Relaxed structures: I-42d AgGaTe2(110) on R-3 Ba2BiSbO6(11-20)

2 cells of AgGaTe2(110) on 2 of Ba2BiSbO6(11-20), with [1-10] along [2-201]; the film is strained by −0.2% and −4.5% in the plane and +1.9% along its normal. The learned potential PET-MAD placed the film on the substrate, for up to three pairs of terminations. DFT then relaxed up to 6 Å on each side of the interface, with the rest of the substrate held and the rest of the film rigid, and the same atoms of each slab alone.

The interface (20 Ag, 24 Ba, 12 Bi, 20 Ga, 72 O, 12 Sb and 40 Te atoms), relaxed in r2SCAN+rVV10:
200
Lattice="-0.1034 8.5416 0 -12.0289 0 0 0 0 53.76" pbc="T T F"
O -11.348 4.296 6.696
O -5.334 4.296 6.696
O -7.792 8.514 6.735
O -1.778 8.514 6.735
Bi -9.514 4.289 7.57
Bi -3.5 4.289 7.57
Ba -6.373 2.16 7.668
Ba -0.358 2.16 7.668
Ba -6.419 6.386 7.744
Ba -0.404 6.386 7.744
O -9.287 2.007 7.876
O -3.272 2.007 7.876
Sb -9.132 0.021 7.964
Sb -3.117 0.021 7.964
O -9.387 6.573 8.028
O -3.373 6.573 8.028
O -11.002 0.048 8.544
O -4.987 0.048 8.544
O -7.334 4.133 9.273
O -1.319 4.133 9.273
O -8.119 0.083 9.631
O -2.105 0.083 9.631
O -10.436 4.222 9.552
O -4.422 4.222 9.552
O -6.091 6.296 10.555
O -0.076 6.296 10.555
Bi -6.057 0.004 10.798
Bi -0.042 0.004 10.798
Ba -9.053 2.303 10.784
Ba -3.039 2.303 10.784
Sb -6.076 4.305 10.752
Sb -0.062 4.305 10.752
Ba -9.137 6.33 10.806
Ba -3.122 6.33 10.806
O -12.019 2.326 11.015
O -6.004 2.326 11.015
O -7.613 4.459 12.03
O -1.599 4.459 12.03
O -10.823 4.488 12.318
O -4.809 4.488 12.318
O -10.382 8.325 12.276
O -4.368 8.325 12.276
O -7.578 8.354 12.563
O -1.563 8.354 12.563
O -9.025 1.977 13.526
O -3.011 1.977 13.526
Sb -9.022 0 13.813
Sb -3.007 0 13.813
Ba -6.05 2.129 13.813
Ba -0.035 2.129 13.813
Bi -9.073 4.271 13.813
Bi -3.059 4.271 13.813
Ba -12.097 6.413 13.813
Ba -6.083 6.413 13.813
O -9.122 6.564 14.101
O -3.107 6.564 14.101
O -10.569 0.188 15.063
O -4.555 0.188 15.063
O -7.323 4.054 15.309
O -1.309 4.054 15.309
O -7.765 0.217 15.351
O -1.75 0.217 15.351
O -10.533 4.083 15.596
O -4.519 4.083 15.596
O -12.084 6.248 16.559
O -6.07 6.248 16.559
Bi -6.014 0 16.846
Bi 0 0 16.846
Ba -9.038 2.142 16.846
Ba -3.024 2.142 16.846
Sb -6.066 4.271 16.846
Sb -0.052 4.271 16.846
Ba -9.108 6.4 16.846
Ba -3.094 6.4 16.846
O -6.063 2.294 17.134
O -0.048 2.294 17.134
O -7.613 4.459 18.096
O -1.599 4.459 18.096
O -10.382 8.325 18.342
O -4.368 8.325 18.342
O -10.823 4.488 18.384
O -4.809 4.488 18.384
O -7.578 8.354 18.629
O -1.563 8.354 18.629
O -9.023 1.918 19.716
O -3.097 1.919 19.706
Bi -9.062 4.268 19.825
Bi -2.99 4.26 19.814
Ba -12.002 1.896 19.877
Ba -6.017 1.94 19.913
Ba -12.046 6.511 19.87
Ba -6.061 6.467 19.865
Sb -9.097 8.48 19.915
Sb -3.093 8.483 19.912
O -9.083 6.486 20.046
O -3.091 6.491 20.056
O -0.93 4.166 20.865
O -7.067 4.184 21.036
O -10.546 0.003 21.187
O -4.655 8.536 21.277
O -7.675 0.039 21.405
O -1.709 0.085 21.383
O -10.171 4.24 21.995
O -4.225 4.257 22.025
O -11.801 2.247 22.605
Sb -12.042 4.229 22.576
O -11.907 6.199 22.595
O -5.956 6.222 22.637
Sb -6.059 4.244 22.669
Ba -8.876 2.052 22.803
O -5.927 2.298 22.785
Ba -2.811 6.386 22.84
Ba -2.876 2.093 22.868
Ba -9.025 6.5 22.857
Bi -11.781 0.064 23.246
Bi -5.786 8.415 23.217
O -1.593 4.209 23.608
O -7.656 4.295 23.849
O -9.877 0.058 24.044
O -3.834 8.435 24.283
Ga -7.637 4.472 25.77
Te -0.987 1.701 25.855
Te -1.22 6.451 26.017
Te -6.811 6.846 26.006
Ga -2.97 8.483 25.982
Ag -8.812 0.138 26.068
Te -6.741 2.081 26.127
Ag -2.159 3.973 26.601
Te -9.974 4.416 27.482
Ga -11.608 6.421 28.065
Ag -11.733 2.42 28.248
Te -3.973 0.029 28.361
Te -10.174 0.088 28.405
Te -4.189 4.223 28.388
Ga -5.601 2.026 28.477
Ag -5.788 6.465 28.556
Ag -9.133 4.13 30.123
Te -0.966 6.208 30.327
Te -7.23 2.126 30.5
Ga -2.678 4.265 30.52
Ga -8.742 8.486 30.52
Te -1.081 2.2 30.594
Te -7.362 6.3 30.719
Ag -2.536 8.38 30.684
Te -10.103 0.043 32.691
Te -4.14 4.313 32.691
Ga -11.674 2.112 32.783
Ag -5.724 2.095 32.786
Ag -11.79 6.366 32.786
Ga -5.711 6.383 32.783
Te -10.137 4.199 32.878
Te -4.174 8.47 32.878
Te -1.096 2.067 34.97
Te -7.162 6.338 34.97
Ga -8.689 4.244 35.069
Ag -2.746 4.238 35.056
Ag -8.812 8.509 35.056
Ga -2.727 8.514 35.069
Te -7.113 2.176 35.154
Te -1.15 6.447 35.154
Te -4.088 0.043 37.246
Te -10.155 4.313 37.246
Ag -11.738 2.095 37.341
Ga -5.659 2.112 37.338
Ga -11.725 6.383 37.338
Ag -5.776 6.366 37.341
Te -4.122 4.199 37.433
Te -10.188 8.47 37.433
Te -7.111 2.067 39.525
Te -1.148 6.338 39.525
Ag -8.761 4.238 39.611
Ga -2.675 4.244 39.624
Ga -8.741 8.514 39.624
Ag -2.798 8.509 39.611
Te -1.099 2.176 39.709
Te -7.165 6.447 39.709
Te -10.103 0.043 41.801
Te -4.14 4.313 41.801
Ga -11.674 2.112 41.893
Ag -5.724 2.095 41.896
Ag -11.79 6.366 41.896
Ga -5.711 6.383 41.893
Te -10.137 4.199 41.988
Te -4.174 8.47 41.988
Te -1.219 2.154 43.979
Te -7.285 6.424 43.979
Ga -8.614 4.192 44.15
Ga -2.651 8.463 44.15
Te -7.165 2.02 44.236
Te -1.202 6.291 44.236
Ag -3.166 4.198 44.453
Ag -9.232 8.469 44.453
Ag -11.219 1.927 45.731
Ag -5.256 6.197 45.731
Ga -5.11 2.251 45.816
Ga -11.177 6.522 45.816
Te -3.873 0.049 46.386
Te -9.939 4.32 46.386
Te -4.099 4.17 47.061
Te -10.165 8.441 47.061

The strained slab of I-42d AgGaTe2(110) alone (20 Ag, 20 Ga and 40 Te atoms), relaxed in r2SCAN+rVV10:
80
Lattice="-0.1034 8.5416 0 -12.0289 0 0 0 0 35.84" pbc="T T F"
Te -1.144 2.069 7.058
Te -7.21 6.34 7.058
Te -6.929 2.222 7.741
Te -0.967 6.493 7.741
Ga -2.105 0.149 8.327
Ga -8.171 4.42 8.328
Ag -2.201 4.12 8.417
Ag -8.267 8.39 8.417
Ag -0.125 2.1 9.611
Ag -6.191 6.371 9.611
Te -10.203 4.173 9.923
Te -4.24 8.444 9.923
Ga -5.59 2.082 9.974
Ga -11.656 6.353 9.974
Te -10.216 0.047 10.139
Te -4.254 4.318 10.139
Te -7.097 2.089 12.146
Te -1.134 6.36 12.146
Ga -8.68 0.038 12.264
Ag -2.684 0.001 12.271
Te -1.114 2.243 12.275
Ag -8.75 4.272 12.271
Ga -2.717 4.309 12.264
Te -7.18 6.514 12.275
Te -10.138 0.066 14.431
Te -4.175 4.337 14.431
Ga -11.709 2.136 14.523
Ag -5.759 2.119 14.526
Ag -11.825 6.39 14.526
Ga -5.746 6.407 14.523
Te -10.172 4.223 14.618
Te -4.209 8.494 14.618
Te -1.131 2.091 16.71
Te -7.197 6.362 16.71
Ga -8.724 4.267 16.809
Ag -2.781 4.261 16.796
Ag -8.847 8.532 16.796
Ga -2.762 8.538 16.809
Te -7.148 2.199 16.894
Te -1.185 6.47 16.894
Te -4.123 0.066 18.986
Te -10.19 4.337 18.986
Ag -11.773 2.119 19.081
Ga -5.694 2.136 19.078
Ga -11.76 6.407 19.078
Ag -5.811 6.39 19.081
Te -4.157 4.223 19.174
Te -10.223 8.494 19.174
Te -7.146 2.091 21.266
Te -1.183 6.362 21.266
Te -1.134 2.199 21.449
Ag -8.796 4.261 21.351
Ga -2.71 4.267 21.364
Te -7.2 6.47 21.449
Ga -8.776 8.538 21.364
Ag -2.833 8.532 21.351
Te -10.138 0.066 23.541
Te -4.175 4.337 23.541
Ga -11.709 2.136 23.633
Ag -5.759 2.119 23.637
Ag -11.825 6.39 23.637
Ga -5.746 6.407 23.633
Te -10.172 4.223 23.729
Te -4.209 8.494 23.729
Te -1.254 2.177 25.719
Te -7.32 6.448 25.719
Ga -8.649 4.216 25.89
Ga -2.686 8.486 25.89
Te -7.199 2.043 25.977
Te -1.237 6.314 25.977
Ag -3.201 4.222 26.193
Ag -9.267 8.492 26.193
Ag -11.254 1.95 27.471
Ag -5.291 6.221 27.471
Ga -5.145 2.275 27.557
Ga -11.212 6.545 27.557
Te -3.908 0.072 28.126
Te -9.974 4.343 28.126
Te -4.134 4.194 28.801
Te -10.2 8.464 28.801

The interface (20 Ag, 24 Ba, 12 Bi, 20 Ga, 72 O, 12 Sb and 40 Te atoms), relaxed in r2SCAN+rVV10:
200
Lattice="-0.1034 8.5416 0 -12.0289 0 0 0 0 53.76" pbc="T T F"
O -10.361 0.005 6.748
O -4.347 0.005 6.748
O -6.734 4.296 6.679
O -0.72 4.296 6.679
Bi -8.577 4.273 7.532
Bi -2.563 4.273 7.532
Ba -11.696 2.189 7.744
Ba -5.681 2.189 7.744
Ba -11.764 6.415 7.785
Ba -5.749 6.415 7.785
O -8.757 2.019 7.894
O -2.742 2.019 7.894
Sb -8.898 0.03 7.957
Sb -2.883 0.03 7.957
O -8.836 6.58 8
O -2.821 6.58 8
O -7.04 0.059 8.573
O -1.025 0.059 8.573
O -7.597 4.21 9.446
O -1.582 4.21 9.446
O -10.673 4.189 9.482
O -4.659 4.189 9.482
O -9.928 0.081 9.611
O -3.914 0.081 9.611
O -12.089 6.307 10.615
O -6.074 6.307 10.615
Ba -9.03 2.316 10.808
Ba -3.016 2.316 10.808
Sb -6.08 4.313 10.814
Sb -0.066 4.313 10.814
Ba -9.093 6.304 10.794
Ba -3.079 6.304 10.794
Bi -11.941 0.001 10.856
Bi -5.927 0.001 10.856
O -6.088 2.329 11.046
O -0.073 2.329 11.046
O -7.613 4.459 12.09
O -1.599 4.459 12.09
O -10.382 8.325 12.336
O -4.368 8.325 12.336
O -10.823 4.488 12.378
O -4.809 4.488 12.378
O -7.578 8.354 12.623
O -1.563 8.354 12.623
O -9.025 1.977 13.585
O -3.011 1.977 13.585
Sb -9.022 0 13.873
Sb -3.007 0 13.873
Ba -6.05 2.129 13.873
Ba -0.035 2.129 13.873
Bi -9.073 4.271 13.873
Bi -3.059 4.271 13.873
Ba -12.097 6.413 13.873
Ba -6.083 6.413 13.873
O -9.122 6.564 14.161
O -3.107 6.564 14.161
O -10.569 0.188 15.123
O -4.555 0.188 15.123
O -7.765 0.217 15.411
O -1.75 0.217 15.411
O -7.323 4.054 15.369
O -1.309 4.054 15.369
O -10.533 4.083 15.656
O -4.519 4.083 15.656
O -12.084 6.248 16.619
O -6.07 6.248 16.619
Bi -6.014 0 16.906
Bi 0 0 16.906
Ba -9.038 2.142 16.906
Ba -3.024 2.142 16.906
Sb -6.066 4.271 16.906
Sb -0.052 4.271 16.906
Ba -9.108 6.4 16.906
Ba -3.094 6.4 16.906
O -6.063 2.294 17.194
O -0.048 2.294 17.194
O -7.613 4.459 18.156
O -1.599 4.459 18.156
O -10.823 4.488 18.444
O -4.809 4.488 18.444
O -10.382 8.325 18.402
O -4.368 8.325 18.402
O -7.578 8.354 18.689
O -1.563 8.354 18.689
O -9.02 1.919 19.763
O -3.043 1.907 19.838
Bi -9.093 4.254 19.891
Bi -3.121 4.296 19.892
Sb -9.13 8.497 19.948
Ba -0.065 2.018 19.997
Ba -6.081 2.121 19.989
Ba -12.098 6.417 19.956
Ba -6.116 6.377 19.976
Sb -3.111 8.47 19.954
O -3.136 6.483 20.057
O -9.084 6.542 20.186
O -10.537 0.109 21.262
O -10.876 4.13 21.261
O -4.663 8.504 21.292
O -4.701 4.304 21.506
O -1.85 8.526 21.495
O -7.682 0.141 21.56
O -7.584 4.059 21.567
O -1.639 4.424 21.896
O -5.712 2.142 22.606
O -11.796 6.313 22.64
O -6.102 6.37 22.604
Ba -3.011 2.214 22.742
Ba -9.269 2.124 22.805
Ba -3.287 6.34 22.815
O -0.148 2.343 22.869
Sb -11.95 4.296 22.886
Ba -9.042 6.301 22.881
Bi -6.066 0.013 22.963
Sb -6.081 4.16 23.007
Bi -12.103 8.368 23.247
O -10.339 4.274 23.969
O -4.034 4.16 24.237
O -10.132 8.372 24.3
O -1.601 7.351 24.779
Te -1.115 5.542 25.555
Te -7.567 1.985 25.801
Ga -9.198 0.02 25.939
Ga -3.38 4.172 25.898
Ag -9.305 4.114 26.024
Te -1.493 2.242 26.105
Te -7.706 6.424 26.082
Ag -2.524 8.194 26.717
Te -4.724 4.232 28.119
Ag -0.484 6.305 28.147
Te -10.868 8.481 28.087
Ag -6.344 1.995 28.229
Ga -6.285 6.313 28.233
Te -4.669 8.398 28.303
Ga -0.182 2.079 28.361
Te -10.692 4.186 28.398
Te -7.697 6.325 30.447
Ag -9.445 8.45 30.434
Te -1.683 2.039 30.494
Ga -9.208 4.21 30.545
Ag -3.331 4.215 30.482
Ga -3.294 8.473 30.539
Te -7.676 2.097 30.624
Te -1.716 6.408 30.62
Te -10.697 4.245 32.714
Te -4.734 8.515 32.714
Ga -6.202 2.044 32.806
Ag -0.252 2.027 32.809
Ag -6.318 6.297 32.809
Ga -0.239 6.315 32.806
Te -4.665 4.131 32.901
Te -10.731 8.402 32.901
Te -7.653 1.999 34.993
Te -1.69 6.269 34.993
Ag -9.303 4.169 35.079
Ga -3.217 4.175 35.092
Ga -9.284 8.446 35.092
Ag -3.341 8.44 35.079
Te -1.641 2.107 35.177
Te -7.707 6.378 35.177
Te -4.683 4.245 37.269
Te -10.749 8.515 37.269
Ag -6.266 2.027 37.364
Ga -0.187 2.044 37.361
Ga -6.253 6.315 37.361
Ag -0.304 6.297 37.364
Te -10.679 4.131 37.456
Te -4.716 8.402 37.456
Te -1.639 1.999 39.549
Te -7.705 6.269 39.549
Ga -9.232 4.175 39.647
Ag -3.289 4.169 39.634
Ag -9.355 8.44 39.634
Ga -3.269 8.446 39.647
Te -7.656 2.107 39.732
Te -1.693 6.378 39.732
Te -10.697 4.245 41.824
Te -4.734 8.515 41.824
Ga -6.202 2.044 41.916
Ag -0.252 2.027 41.92
Ag -6.318 6.297 41.92
Ga -0.239 6.315 41.916
Te -4.665 4.131 42.011
Te -10.731 8.402 42.011
Te -7.776 2.085 44.002
Te -1.813 6.356 44.002
Ga -3.142 4.123 44.173
Ga -9.208 8.394 44.173
Te -1.693 1.951 44.259
Te -7.759 6.222 44.259
Ag -9.723 4.13 44.476
Ag -3.76 8.4 44.476
Ag -5.747 1.858 45.754
Ga -11.667 2.183 45.84
Ag -11.813 6.129 45.754
Ga -5.705 6.453 45.84
Te -4.467 4.251 46.409
Te -10.533 8.522 46.409
Te -10.656 4.101 47.084
Te -4.693 8.372 47.084
